Relaxed structures from a DFT study of the reaction Pb (adatom) + Si (top layer) → Pb (top layer) + Si (adatom) (incorporation of an adatom) on clean Si(001)-2×1, strained by −1.5% in its plane

They can include metastable forms and reference structures, such as a clean host or a free molecule. Learned potentials proposed many of the starting structures, and made any amorphous part.

A slab (H32PbSi112), relaxed in r2SCAN+rVV10 with the first 64 atoms held:
145
Lattice="15.1441 0 0 0 15.1441 0 0 0 25" pbc="T T F"
H 1.893 0.771 6
H 5.679 0.771 6
H 9.465 0.771 6
H 13.251 0.771 6
H 1.893 3.015 6
H 5.679 3.015 6
H 9.465 3.015 6
H 13.251 3.015 6
H 1.893 4.557 6
H 5.679 4.557 6
H 9.465 4.557 6
H 13.251 4.557 6
H 1.893 6.801 6
H 5.679 6.801 6
H 9.465 6.801 6
H 13.251 6.801 6
H 1.893 8.343 6
H 5.679 8.343 6
H 9.465 8.343 6
H 13.251 8.343 6
H 1.893 10.587 6
H 5.679 10.587 6
H 9.465 10.587 6
H 13.251 10.587 6
H 1.893 12.129 6
H 5.679 12.129 6
H 9.465 12.129 6
H 13.251 12.129 6
H 1.893 14.373 6
H 5.679 14.373 6
H 9.465 14.373 6
H 13.251 14.373 6
Si 1.893 1.893 6.98
Si 5.679 1.893 6.98
Si 9.465 1.893 6.98
Si 13.251 1.893 6.98
Si 1.893 5.679 6.98
Si 5.679 5.679 6.98
Si 9.465 5.679 6.98
Si 13.251 5.679 6.98
Si 1.893 9.465 6.98
Si 5.679 9.465 6.98
Si 9.465 9.465 6.98
Si 13.251 9.465 6.98
Si 1.893 13.251 6.98
Si 5.679 13.251 6.98
Si 9.465 13.251 6.98
Si 13.251 13.251 6.98
Si 0 1.893 8.354
Si 3.786 1.893 8.354
Si 7.572 1.893 8.354
Si 11.358 1.893 8.354
Si 0 5.679 8.354
Si 3.786 5.679 8.354
Si 7.572 5.679 8.354
Si 11.358 5.679 8.354
Si 0 9.465 8.354
Si 3.786 9.465 8.354
Si 7.572 9.465 8.354
Si 11.358 9.465 8.354
Si 0 13.251 8.354
Si 3.786 13.251 8.354
Si 7.572 13.251 8.354
Si 11.358 13.251 8.354
Si 15.128 0.003 9.723
Si 3.805 3.786 9.728
Si 7.516 3.789 9.734
Si 11.372 3.787 9.729
Si 15.073 3.792 9.732
Si 3.849 7.568 9.723
Si 7.549 7.564 9.722
Si 11.421 7.565 9.72
Si 15.131 7.568 9.723
Si 3.802 11.363 9.72
Si 7.504 11.364 9.717
Si 11.383 11.369 9.715
Si 15.089 11.364 9.718
Si 3.855 15.141 9.73
Si 7.561 15.135 9.738
Si 11.41 15.139 9.737
Si 1.922 0.006 11
Si 1.862 3.788 11.002
Si 9.446 3.789 11.022
Si 9.491 7.516 10.986
Si 1.923 7.573 11.003
Si 1.868 11.358 11
Si 9.442 11.364 10.974
Si 9.489 15.108 11.045
Si 13.281 0.025 11.19
Si 5.651 3.786 11.198
Si 13.209 3.813 11.208
Si 5.701 7.557 11.19
Si 13.282 7.568 11.182
Si 5.645 11.364 11.182
Si 13.231 11.38 11.174
Si 5.714 15.134 11.208
Si 9.449 9.445 12.232
Si 9.453 1.881 12.344
Si 1.885 5.68 12.349
Si 1.896 9.467 12.35
Si 1.894 13.253 12.338
Si 1.887 1.896 12.35
Si 9.441 5.667 12.408
Si 9.446 13.195 12.419
Si 5.674 1.889 12.614
Si 13.243 1.917 12.618
Si 5.686 5.67 12.631
Si 13.221 5.708 12.65
Si 5.666 9.469 12.574
Si 13.281 9.478 12.559
Si 5.68 13.235 12.637
Si 13.268 13.276 12.599
Si 11.256 9.428 13.725
Si 7.696 9.464 13.739
Si 3.684 1.784 13.893
Si 11.238 1.863 13.877
Si 0.089 2.018 13.896
Si 7.663 1.987 13.888
Si 0.088 5.577 13.892
Si 7.67 5.586 13.928
Si 3.686 5.794 13.889
Si 3.699 9.354 13.887
Si 0.093 9.584 13.884
Si 0.104 13.149 13.883
Si 3.679 13.363 13.891
Si 11.312 13.45 13.923
Si 11.236 5.852 13.98
Si 7.639 13.106 13.99
Si 10.453 11.425 14.534
Si 0.985 0.013 14.63
Si 2.792 3.792 14.632
Si 0.985 7.58 14.629
Si 2.79 11.353 14.623
Si 10.312 3.848 14.671
Si 8.553 15.131 14.654
Si 8.171 7.592 15.023
Si 10.6 7.75 15.227
Si 8.239 11.184 15.279
Si 3.199 0.003 15.39
Si 10.772 0.08 15.381
Si 0.577 3.797 15.392
Si 8.101 3.77 15.398
Si 3.202 7.576 15.386
Si 0.573 11.364 15.383
Pb 8.945 8.907 17.279

A slab (H32PbSi112), relaxed in r2SCAN+rVV10 with the first 64 atoms held:
145
Lattice="15.1441 0 0 0 15.1441 0 0 0 25" pbc="T T F"
H 1.893 0.771 6
H 5.679 0.771 6
H 9.465 0.771 6
H 13.251 0.771 6
H 1.893 3.015 6
H 5.679 3.015 6
H 9.465 3.015 6
H 13.251 3.015 6
H 1.893 4.557 6
H 5.679 4.557 6
H 9.465 4.557 6
H 13.251 4.557 6
H 1.893 6.801 6
H 5.679 6.801 6
H 9.465 6.801 6
H 13.251 6.801 6
H 1.893 8.343 6
H 5.679 8.343 6
H 9.465 8.343 6
H 13.251 8.343 6
H 1.893 10.587 6
H 5.679 10.587 6
H 9.465 10.587 6
H 13.251 10.587 6
H 1.893 12.129 6
H 5.679 12.129 6
H 9.465 12.129 6
H 13.251 12.129 6
H 1.893 14.373 6
H 5.679 14.373 6
H 9.465 14.373 6
H 13.251 14.373 6
Si 1.893 1.893 6.98
Si 5.679 1.893 6.98
Si 9.465 1.893 6.98
Si 13.251 1.893 6.98
Si 1.893 5.679 6.98
Si 5.679 5.679 6.98
Si 9.465 5.679 6.98
Si 13.251 5.679 6.98
Si 1.893 9.465 6.98
Si 5.679 9.465 6.98
Si 9.465 9.465 6.98
Si 13.251 9.465 6.98
Si 1.893 13.251 6.98
Si 5.679 13.251 6.98
Si 9.465 13.251 6.98
Si 13.251 13.251 6.98
Si 0 1.893 8.354
Si 3.786 1.893 8.354
Si 7.572 1.893 8.354
Si 11.358 1.893 8.354
Si 0 5.679 8.354
Si 3.786 5.679 8.354
Si 7.572 5.679 8.354
Si 11.358 5.679 8.354
Si 0 9.465 8.354
Si 3.786 9.465 8.354
Si 7.572 9.465 8.354
Si 11.358 9.465 8.354
Si 0 13.251 8.354
Si 3.786 13.251 8.354
Si 7.572 13.251 8.354
Si 11.358 13.251 8.354
Si 7.56 0.007 9.733
Si 11.407 0.008 9.738
Si 15.112 0.001 9.73
Si 3.797 3.781 9.714
Si 7.525 3.784 9.727
Si 11.373 3.787 9.722
Si 15.104 3.774 9.703
Si -0.001 7.581 9.71
Si 3.844 7.576 9.718
Si 7.551 7.577 9.73
Si 11.41 7.571 9.724
Si 3.809 11.36 9.727
Si 7.533 11.35 9.749
Si 11.362 11.355 9.743
Si 15.076 11.355 9.729
Si 3.836 15.141 9.716
Si 9.484 0.038 11.046
Si 1.869 3.785 11.002
Si 9.446 3.827 11.027
Si 1.922 7.571 11.003
Si 9.487 7.622 11.018
Si 1.867 11.357 10.998
Si 1.911 15.14 10.998
Si 13.252 3.745 11.139
Si 13.294 7.6 11.148
Si 9.45 11.33 11.076
Si 5.647 3.774 11.161
Si 5.691 7.59 11.182
Si 5.656 11.35 11.195
Si 13.215 11.347 11.202
Si 5.694 15.123 11.173
Si 13.265 15.141 11.21
Si 1.893 1.889 12.34
Si 1.87 5.677 12.348
Si 1.895 9.466 12.346
Si 1.892 13.249 12.344
Si 9.535 1.96 12.411
Si 9.379 5.736 12.361
Si 9.472 13.269 12.373
Si 5.618 5.665 12.547
Si 13.325 5.667 12.463
Si 9.448 9.438 12.47
Si 5.635 1.875 12.569
Si 13.254 1.896 12.628
Si 13.243 9.449 12.627
Si 5.7 9.472 12.627
Si 5.678 13.249 12.613
Si 13.248 13.239 12.622
Si 11.326 5.658 13.637
Si 7.552 5.793 13.847
Si 3.68 1.767 13.89
Si 7.606 1.846 13.866
Si 0.105 2.003 13.885
Si 0.059 5.563 13.887
Si 3.672 5.787 13.871
Si 3.697 9.344 13.881
Si 0.097 9.574 13.881
Si 0.098 13.131 13.891
Si 7.663 13.151 13.906
Si 11.262 13.319 13.907
Si 3.686 13.354 13.887
Si 11.3 1.865 13.978
Si 11.305 9.28 14.001
Si 7.648 9.447 13.954
Si 2.789 3.781 14.611
Si 8.481 3.842 14.55
Si 0.969 7.561 14.619
Si 2.8 11.343 14.626
Si 0.989 15.138 14.629
Si 8.659 15.089 14.645
Si 10.351 11.303 14.672
Si 10.769 3.875 15.149
Si 10.6 7.361 15.213
Si 8.132 11.331 15.313
Si 0.572 3.788 15.379
Si 3.192 7.562 15.376
Si 0.585 11.349 15.387
Si 3.204 15.132 15.39
Si 10.854 15.138 15.395
Si 12.1 5.691 15.922
Pb 7.896 7.557 15.904

A slab (H32PbSi112), relaxed in r2SCAN+rVV10 with the first 64 atoms held:
145
Lattice="15.1441 0 0 0 15.1441 0 0 0 25" pbc="T T F"
H 1.893 0.771 6
H 5.679 0.771 6
H 9.465 0.771 6
H 13.251 0.771 6
H 1.893 3.015 6
H 5.679 3.015 6
H 9.465 3.015 6
H 13.251 3.015 6
H 1.893 4.557 6
H 5.679 4.557 6
H 9.465 4.557 6
H 13.251 4.557 6
H 1.893 6.801 6
H 5.679 6.801 6
H 9.465 6.801 6
H 13.251 6.801 6
H 1.893 8.343 6
H 5.679 8.343 6
H 9.465 8.343 6
H 13.251 8.343 6
H 1.893 10.587 6
H 5.679 10.587 6
H 9.465 10.587 6
H 13.251 10.587 6
H 1.893 12.129 6
H 5.679 12.129 6
H 9.465 12.129 6
H 13.251 12.129 6
H 1.893 14.373 6
H 5.679 14.373 6
H 9.465 14.373 6
H 13.251 14.373 6
Si 1.893 1.893 6.98
Si 5.679 1.893 6.98
Si 9.465 1.893 6.98
Si 13.251 1.893 6.98
Si 1.893 5.679 6.98
Si 5.679 5.679 6.98
Si 9.465 5.679 6.98
Si 13.251 5.679 6.98
Si 1.893 9.465 6.98
Si 5.679 9.465 6.98
Si 9.465 9.465 6.98
Si 13.251 9.465 6.98
Si 1.893 13.251 6.98
Si 5.679 13.251 6.98
Si 9.465 13.251 6.98
Si 13.251 13.251 6.98
Si 0 1.893 8.354
Si 3.786 1.893 8.354
Si 7.572 1.893 8.354
Si 11.358 1.893 8.354
Si 0 5.679 8.354
Si 3.786 5.679 8.354
Si 7.572 5.679 8.354
Si 11.358 5.679 8.354
Si 0 9.465 8.354
Si 3.786 9.465 8.354
Si 7.572 9.465 8.354
Si 11.358 9.465 8.354
Si 0 13.251 8.354
Si 3.786 13.251 8.354
Si 7.572 13.251 8.354
Si 11.358 13.251 8.354
Si 3.801 -0.001 9.723
Si 7.518 0.007 9.74
Si 11.365 0.008 9.74
Si 15.077 -0.001 9.727
Si 3.837 3.778 9.713
Si 7.549 3.782 9.723
Si 11.402 3.786 9.726
Si 15.142 3.776 9.705
Si 3.804 7.575 9.718
Si 7.513 7.574 9.728
Si 11.38 7.573 9.72
Si 15.102 7.582 9.706
Si 3.847 11.362 9.719
Si 7.579 11.354 9.747
Si 11.407 11.354 9.743
Si 15.117 11.356 9.733
Si 1.918 3.788 11.002
Si 9.475 3.819 11.022
Si 1.871 7.575 10.998
Si 9.448 7.611 11.005
Si 1.92 11.357 10.998
Si 1.864 15.139 10.999
Si 9.437 0.031 11.054
Si 13.294 3.753 11.14
Si 13.252 7.606 11.146
Si 9.505 11.323 11.077
Si 5.688 3.766 11.167
Si 5.643 7.583 11.181
Si 13.269 11.34 11.21
Si 5.704 11.364 11.178
Si 5.645 15.135 11.192
Si 13.218 15.131 11.2
Si 1.894 1.89 12.338
Si 1.869 5.682 12.343
Si 9.379 5.728 12.341
Si 1.897 9.465 12.346
Si 1.894 13.248 12.346
Si 9.475 1.961 12.419
Si 9.469 13.262 12.382
Si 5.613 5.66 12.548
Si 13.322 5.674 12.465
Si 9.509 9.418 12.455
Si 5.66 1.882 12.607
Si 13.275 1.891 12.605
Si 13.237 9.447 12.642
Si 5.678 9.483 12.594
Si 5.681 13.247 12.616
Si 13.25 13.238 12.623
Si 11.317 5.662 13.628
Si 7.563 5.768 13.826
Si 7.621 1.733 13.936
Si 0.108 1.77 13.886
Si 3.677 2.005 13.891
Si 11.321 1.976 13.936
Si 3.666 5.565 13.871
Si 0.06 5.786 13.881
Si 0.099 9.34 13.883
Si 7.636 9.378 13.894
Si 3.697 9.579 13.882
Si 3.69 13.135 13.891
Si 11.275 13.105 13.928
Si 0.101 13.352 13.89
Si 7.663 13.357 13.912
Si 11.287 9.393 14.002
Si 0.967 3.79 14.618
Si 8.399 3.785 14.555
Si 2.792 7.575 14.614
Si 0.992 11.343 14.628
Si 8.56 11.352 14.603
Si 2.793 15.138 14.629
Si 10.385 15.111 14.677
Si 10.692 3.91 15.157
Si 10.69 7.403 15.177
Si 3.185 3.793 15.382
Si 0.569 7.559 15.379
Si 10.759 11.291 15.365
Si 3.207 11.352 15.387
Si 0.579 15.135 15.391
Si 8.163 15.119 15.407
Si 12.11 5.672 15.919
Pb 8.004 7.524 15.891

A slab (H32PbSi112), relaxed in r2SCAN+rVV10 with the first 64 atoms held:
145
Lattice="15.1441 0 0 0 15.1441 0 0 0 25" pbc="T T F"
H 1.893 0.771 6
H 5.679 0.771 6
H 9.465 0.771 6
H 13.251 0.771 6
H 1.893 3.015 6
H 5.679 3.015 6
H 9.465 3.015 6
H 13.251 3.015 6
H 1.893 4.557 6
H 5.679 4.557 6
H 9.465 4.557 6
H 13.251 4.557 6
H 1.893 6.801 6
H 5.679 6.801 6
H 9.465 6.801 6
H 13.251 6.801 6
H 1.893 8.343 6
H 5.679 8.343 6
H 9.465 8.343 6
H 13.251 8.343 6
H 1.893 10.587 6
H 5.679 10.587 6
H 9.465 10.587 6
H 13.251 10.587 6
H 1.893 12.129 6
H 5.679 12.129 6
H 9.465 12.129 6
H 13.251 12.129 6
H 1.893 14.373 6
H 5.679 14.373 6
H 9.465 14.373 6
H 13.251 14.373 6
Si 1.893 1.893 6.98
Si 5.679 1.893 6.98
Si 9.465 1.893 6.98
Si 13.251 1.893 6.98
Si 1.893 5.679 6.98
Si 5.679 5.679 6.98
Si 9.465 5.679 6.98
Si 13.251 5.679 6.98
Si 1.893 9.465 6.98
Si 5.679 9.465 6.98
Si 9.465 9.465 6.98
Si 13.251 9.465 6.98
Si 1.893 13.251 6.98
Si 5.679 13.251 6.98
Si 9.465 13.251 6.98
Si 13.251 13.251 6.98
Si 0 1.893 8.354
Si 3.786 1.893 8.354
Si 7.572 1.893 8.354
Si 11.358 1.893 8.354
Si 0 5.679 8.354
Si 3.786 5.679 8.354
Si 7.572 5.679 8.354
Si 11.358 5.679 8.354
Si 0 9.465 8.354
Si 3.786 9.465 8.354
Si 7.572 9.465 8.354
Si 11.358 9.465 8.354
Si 0 13.251 8.354
Si 3.786 13.251 8.354
Si 7.572 13.251 8.354
Si 11.358 13.251 8.354
Si 7.504 0.001 9.722
Si 3.829 3.789 9.732
Si 7.562 3.788 9.73
Si 11.41 3.789 9.736
Si 15.128 3.79 9.728
Si 3.812 7.569 9.723
Si 7.518 7.57 9.722
Si 11.36 7.561 9.7
Si 15.099 7.572 9.715
Si 3.849 11.363 9.72
Si 7.574 11.358 9.729
Si 11.397 11.366 9.716
Si 15.141 11.359 9.723
Si 3.786 15.141 9.738
Si 11.384 15.139 9.739
Si 15.084 15.142 9.735
Si 1.904 3.807 11.037
Si 9.488 3.808 11.041
Si 1.879 7.593 11.007
Si 9.448 7.572 11.002
Si 9.497 11.335 11.044
Si 1.933 11.383 11.017
Si 1.852 15.127 11.042
Si 9.431 15.14 10.999
Si 13.212 7.537 11.125
Si 13.265 11.401 11.138
Si 5.645 0.003 11.188
Si 5.7 3.768 11.173
Si 13.284 3.766 11.189
Si 5.662 7.571 11.184
Si 5.716 11.386 11.164
Si 13.237 15.118 11.22
Si 1.877 1.901 12.364
Si 9.453 1.888 12.354
Si 1.864 5.729 12.389
Si 9.45 5.72 12.389
Si 9.486 9.421 12.393
Si 1.974 9.479 12.351
Si 13.196 9.464 12.435
Si 1.864 13.237 12.413
Si 9.463 13.252 12.364
Si 5.672 1.89 12.615
Si 13.25 1.879 12.621
Si 5.689 5.655 12.575
Si 13.245 5.673 12.581
Si 5.725 9.493 12.553
Si 5.682 13.264 12.608
Si 13.291 13.222 12.661
Si 0.028 9.455 13.639
Si 0.084 1.748 13.917
Si 7.653 1.749 13.905
Si 3.677 1.995 13.889
Si 11.255 1.99 13.889
Si 3.72 5.561 13.874
Si 11.288 5.578 13.877
Si 7.633 5.745 13.896
Si 0.041 5.78 13.931
Si 7.659 9.413 13.877
Si 11.345 9.567 13.876
Si 3.789 9.652 13.868
Si 3.704 13.137 13.894
Si 11.275 13.139 13.894
Si 7.657 13.394 13.908
Si 0.128 13.191 13.998
Si 8.554 3.754 14.574
Si 2.998 7.626 14.579
Si 8.577 11.397 14.572
Si 2.798 15.126 14.641
Si 10.367 15.133 14.646
Si 0.966 3.764 14.66
Si 10.575 7.587 14.745
Si 0.711 7.711 15.148
Si 0.917 11.21 15.096
Si 8.15 0 15.418
Si 3.191 3.791 15.367
Si 10.761 3.788 15.358
Si 10.79 11.343 15.357
Si 3.296 11.363 15.414
Si 0.593 15.09 15.378
Pb 8.05 7.591 15.914
Si 14.618 9.572 15.971

A slab (H32PbSi112), relaxed in r2SCAN+rVV10 with the first 64 atoms held:
145
Lattice="15.1441 0 0 0 15.1441 0 0 0 25" pbc="T T F"
H 1.893 0.771 6
H 5.679 0.771 6
H 9.465 0.771 6
H 13.251 0.771 6
H 1.893 3.015 6
H 5.679 3.015 6
H 9.465 3.015 6
H 13.251 3.015 6
H 1.893 4.557 6
H 5.679 4.557 6
H 9.465 4.557 6
H 13.251 4.557 6
H 1.893 6.801 6
H 5.679 6.801 6
H 9.465 6.801 6
H 13.251 6.801 6
H 1.893 8.343 6
H 5.679 8.343 6
H 9.465 8.343 6
H 13.251 8.343 6
H 1.893 10.587 6
H 5.679 10.587 6
H 9.465 10.587 6
H 13.251 10.587 6
H 1.893 12.129 6
H 5.679 12.129 6
H 9.465 12.129 6
H 13.251 12.129 6
H 1.893 14.373 6
H 5.679 14.373 6
H 9.465 14.373 6
H 13.251 14.373 6
Si 1.893 1.893 6.98
Si 5.679 1.893 6.98
Si 9.465 1.893 6.98
Si 13.251 1.893 6.98
Si 1.893 5.679 6.98
Si 5.679 5.679 6.98
Si 9.465 5.679 6.98
Si 13.251 5.679 6.98
Si 1.893 9.465 6.98
Si 5.679 9.465 6.98
Si 9.465 9.465 6.98
Si 13.251 9.465 6.98
Si 1.893 13.251 6.98
Si 5.679 13.251 6.98
Si 9.465 13.251 6.98
Si 13.251 13.251 6.98
Si 0 1.893 8.354
Si 3.786 1.893 8.354
Si 7.572 1.893 8.354
Si 11.358 1.893 8.354
Si 0 5.679 8.354
Si 3.786 5.679 8.354
Si 7.572 5.679 8.354
Si 11.358 5.679 8.354
Si 0 9.465 8.354
Si 3.786 9.465 8.354
Si 7.572 9.465 8.354
Si 11.358 9.465 8.354
Si 0 13.251 8.354
Si 3.786 13.251 8.354
Si 7.572 13.251 8.354
Si 11.358 13.251 8.354
Si 3.833 0.01 9.704
Si 11.428 0 9.723
Si 15.137 0.003 9.719
Si 3.815 3.778 9.732
Si 7.527 3.788 9.745
Si 11.362 3.784 9.741
Si 15.088 3.786 9.719
Si 3.852 7.572 9.731
Si 7.554 7.578 9.736
Si 11.393 7.58 9.749
Si 15.122 7.571 9.719
Si 3.779 11.35 9.699
Si 7.53 11.355 9.729
Si 11.377 11.355 9.725
Si 15.088 11.358 9.715
Si 7.565 15.143 9.726
Si 1.925 0.002 11.002
Si 9.507 0.021 11.009
Si 1.87 3.78 11
Si 1.914 7.567 10.995
Si 1.863 11.359 11.002
Si 9.457 11.368 11.033
Si 5.684 0.029 11.144
Si 9.44 3.785 11.068
Si 9.463 7.604 11.065
Si 5.625 11.329 11.125
Si 13.297 0.015 11.177
Si 5.662 3.749 11.21
Si 13.231 3.784 11.178
Si 5.713 7.561 11.208
Si 13.277 7.567 11.186
Si 13.236 11.364 11.17
Si 1.886 5.676 12.34
Si 1.88 9.46 12.338
Si 1.917 13.252 12.346
Si 1.902 1.892 12.353
Si 9.449 1.873 12.406
Si 9.456 5.704 12.413
Si 9.429 9.514 12.444
Si 9.547 13.271 12.355
Si 5.602 13.243 12.46
Si 13.262 1.902 12.601
Si 5.658 5.65 12.613
Si 13.248 5.67 12.6
Si 5.636 9.482 12.598
Si 13.269 9.474 12.58
Si 13.305 13.26 12.572
Si 5.715 1.853 12.656
Si 7.595 13.279 13.635
Si 3.702 1.765 13.896
Si 11.289 1.781 13.888
Si 0.1 2.007 13.888
Si 7.626 5.388 13.877
Si 0.09 5.565 13.881
Si 3.673 5.779 13.885
Si 11.292 5.81 13.926
Si 3.665 9.344 13.881
Si 11.321 9.332 13.908
Si 0.094 9.583 13.886
Si 7.571 9.688 13.923
Si 0.122 13.148 13.875
Si 3.724 13.359 13.886
Si 11.36 13.424 13.875
Si 7.704 1.781 13.977
Si 1.007 0.007 14.624
Si 2.796 3.767 14.629
Si 10.391 3.78 14.623
Si 0.977 7.571 14.623
Si 2.807 11.364 14.616
Si 10.559 11.399 14.585
Pb 8.535 7.533 15.106
Si 8.271 11.553 15.148
Si 8.51 15 15.088
Si 8.179 3.654 15.336
Si 10.884 0.008 15.413
Si 0.58 3.787 15.384
Si 3.195 7.564 15.385
Si 0.591 11.369 15.379
Si 3.226 15.13 15.39
Si 11.222 7.582 15.528
Si 7.041 13.4 15.959

A slab (H32PbSi112), relaxed in r2SCAN+rVV10 with the first 64 atoms held:
145
Lattice="15.1441 0 0 0 15.1441 0 0 0 25" pbc="T T F"
H 1.893 0.771 6
H 5.679 0.771 6
H 9.465 0.771 6
H 13.251 0.771 6
H 1.893 3.015 6
H 5.679 3.015 6
H 9.465 3.015 6
H 13.251 3.015 6
H 1.893 4.557 6
H 5.679 4.557 6
H 9.465 4.557 6
H 13.251 4.557 6
H 1.893 6.801 6
H 5.679 6.801 6
H 9.465 6.801 6
H 13.251 6.801 6
H 1.893 8.343 6
H 5.679 8.343 6
H 9.465 8.343 6
H 13.251 8.343 6
H 1.893 10.587 6
H 5.679 10.587 6
H 9.465 10.587 6
H 13.251 10.587 6
H 1.893 12.129 6
H 5.679 12.129 6
H 9.465 12.129 6
H 13.251 12.129 6
H 1.893 14.373 6
H 5.679 14.373 6
H 9.465 14.373 6
H 13.251 14.373 6
Si 1.893 1.893 6.98
Si 5.679 1.893 6.98
Si 9.465 1.893 6.98
Si 13.251 1.893 6.98
Si 1.893 5.679 6.98
Si 5.679 5.679 6.98
Si 9.465 5.679 6.98
Si 13.251 5.679 6.98
Si 1.893 9.465 6.98
Si 5.679 9.465 6.98
Si 9.465 9.465 6.98
Si 13.251 9.465 6.98
Si 1.893 13.251 6.98
Si 5.679 13.251 6.98
Si 9.465 13.251 6.98
Si 13.251 13.251 6.98
Si 0 1.893 8.354
Si 3.786 1.893 8.354
Si 7.572 1.893 8.354
Si 11.358 1.893 8.354
Si 0 5.679 8.354
Si 3.786 5.679 8.354
Si 7.572 5.679 8.354
Si 11.358 5.679 8.354
Si 0 9.465 8.354
Si 3.786 9.465 8.354
Si 7.572 9.465 8.354
Si 11.358 9.465 8.354
Si 0 13.251 8.354
Si 3.786 13.251 8.354
Si 7.572 13.251 8.354
Si 11.358 13.251 8.354
Si 3.835 0.003 9.717
Si 15.112 -0.001 9.731
Si 3.809 3.784 9.726
Si 7.533 3.794 9.748
Si 11.363 3.789 9.742
Si 15.076 3.789 9.729
Si 3.844 7.568 9.718
Si 7.551 7.567 9.73
Si 11.41 7.573 9.724
Si 15.142 7.563 9.71
Si 3.798 11.363 9.714
Si 7.524 11.36 9.727
Si 11.373 11.357 9.722
Si 15.105 11.37 9.702
Si 7.559 15.137 9.734
Si 11.406 15.136 9.738
Si 1.911 0.003 10.998
Si 1.866 3.786 10.997
Si 9.487 7.523 11.019
Si 1.922 7.572 11.003
Si 9.446 11.317 11.027
Si 1.87 11.358 11.002
Si 9.484 15.107 11.047
Si 9.451 3.815 11.074
Si 13.293 7.545 11.148
Si 13.252 11.4 11.138
Si 5.693 0.02 11.174
Si 13.265 0.003 11.21
Si 5.655 3.794 11.195
Si 13.216 3.798 11.201
Si 5.691 7.554 11.183
Si 5.646 11.369 11.161
Si 1.89 1.894 12.345
Si 1.895 5.677 12.345
Si 1.87 9.466 12.348
Si 1.894 13.254 12.341
Si 9.471 1.877 12.372
Si 9.379 9.408 12.361
Si 9.536 13.183 12.411
Si 9.448 5.706 12.469
Si 5.618 9.479 12.547
Si 13.325 9.479 12.462
Si 5.677 1.895 12.613
Si 13.248 1.906 12.621
Si 5.7 5.671 12.628
Si 13.244 5.695 12.627
Si 13.255 13.249 12.628
Si 5.634 13.268 12.569
Si 11.327 9.492 13.636
Si 7.553 9.351 13.848
Si 3.686 1.793 13.886
Si 11.261 1.83 13.905
Si 0.096 2.012 13.892
Si 7.662 1.992 13.906
Si 0.098 5.568 13.881
Si 3.696 5.801 13.88
Si 3.672 9.36 13.87
Si 0.058 9.58 13.887
Si 0.106 13.14 13.885
Si 7.605 13.296 13.865
Si 3.679 13.38 13.892
Si 7.649 5.695 13.953
Si 11.306 5.866 14
Si 11.3 13.28 13.978
Si 0.988 0.005 14.63
Si 8.656 0.053 14.643
Si 2.798 3.803 14.627
Si 0.97 7.581 14.618
Si 8.482 11.301 14.55
Si 2.789 11.366 14.611
Si 10.35 3.846 14.674
Si 10.6 7.786 15.211
Si 10.77 11.271 15.152
Si 8.129 3.812 15.314
Si 3.204 0.016 15.39
Si 10.851 0.009 15.39
Si 0.583 3.794 15.388
Si 3.193 7.584 15.374
Si 0.571 11.354 15.379
Pb 7.898 7.584 15.903
Si 12.1 9.454 15.921
